Relaxed structures: Fm-3m PbS(100) on R-3 CaPdF6(11-20)

5 cells of PbS(100) on 2 of CaPdF6(11-20), with [001] along [1-10-1]; the film is strained by +1.6% and −4.4% in the plane and +0.6% along its normal. The learned potential PET-MAD placed the film on the substrate, for up to three pairs of terminations. DFT then relaxed up to 6 Å on each side of the interface, with the rest of the substrate held and the rest of the film rigid, and the same atoms of each slab alone.

The strained slab of Fm-3m PbS(100) alone (40 Pb and 40 S atoms), relaxed in r2SCAN+rVV10:
80
Lattice="5.7043 0 0 2.4385 15.0514 0 0 0 34.56" pbc="T T F"
Pb 2.537 1.628 6.832
Pb 5.31 4.639 6.832
Pb 2.372 7.648 6.834
Pb 5.14 10.662 6.833
Pb 7.917 13.667 6.832
S 5.41 1.479 6.906
S 2.475 4.491 6.903
S 5.245 7.5 6.906
S 2.308 10.505 6.905
S 5.082 13.519 6.912
S 2.559 1.539 9.63
S 5.327 4.547 9.633
S 2.391 7.556 9.633
S 5.162 10.569 9.632
S 2.225 13.577 9.636
Pb 5.406 1.554 9.69
Pb 2.471 4.567 9.695
Pb 5.238 7.576 9.695
Pb 2.305 10.584 9.694
Pb 5.072 13.595 9.696
Pb 2.549 1.562 12.796
S 5.401 1.562 12.796
S 2.466 4.573 12.796
Pb 5.319 4.573 12.796
Pb 2.384 7.583 12.796
S 5.236 7.583 12.796
S 2.301 10.593 12.796
Pb 5.153 10.593 12.796
Pb 2.218 13.604 12.796
S 5.07 13.604 12.796
S 2.549 1.562 15.787
Pb 5.401 1.562 15.787
Pb 2.466 4.573 15.787
S 5.319 4.573 15.787
S 2.384 7.583 15.787
Pb 5.236 7.583 15.787
Pb 2.301 10.593 15.787
S 5.153 10.593 15.787
S 2.218 13.604 15.787
Pb 5.07 13.604 15.787
Pb 2.549 1.562 18.777
S 5.401 1.562 18.777
S 2.466 4.573 18.777
Pb 5.319 4.573 18.777
Pb 2.384 7.583 18.777
S 5.236 7.583 18.777
S 2.301 10.593 18.777
Pb 5.153 10.593 18.777
Pb 2.218 13.604 18.777
S 5.07 13.604 18.777
S 2.549 1.562 21.768
Pb 5.401 1.562 21.768
Pb 2.466 4.573 21.768
S 5.319 4.573 21.768
S 2.384 7.583 21.768
Pb 5.236 7.583 21.768
Pb 2.301 10.593 21.768
S 5.153 10.593 21.768
S 2.218 13.604 21.768
Pb 5.07 13.604 21.768
S 5.408 1.547 24.931
Pb 2.552 1.559 24.873
S 2.473 4.557 24.931
Pb 5.322 4.569 24.873
Pb 2.387 7.58 24.873
S 5.242 7.567 24.931
S 2.307 10.577 24.931
Pb 5.156 10.59 24.873
Pb 2.221 13.6 24.873
S 5.077 13.588 24.931
S 2.554 1.536 27.659
Pb 5.4 1.57 27.728
S 5.324 4.546 27.659
Pb 2.465 4.58 27.728
S 2.389 7.556 27.659
Pb 5.234 7.59 27.728
Pb 2.3 10.601 27.728
S 5.158 10.566 27.659
S 2.223 13.577 27.659
Pb 5.069 13.611 27.728
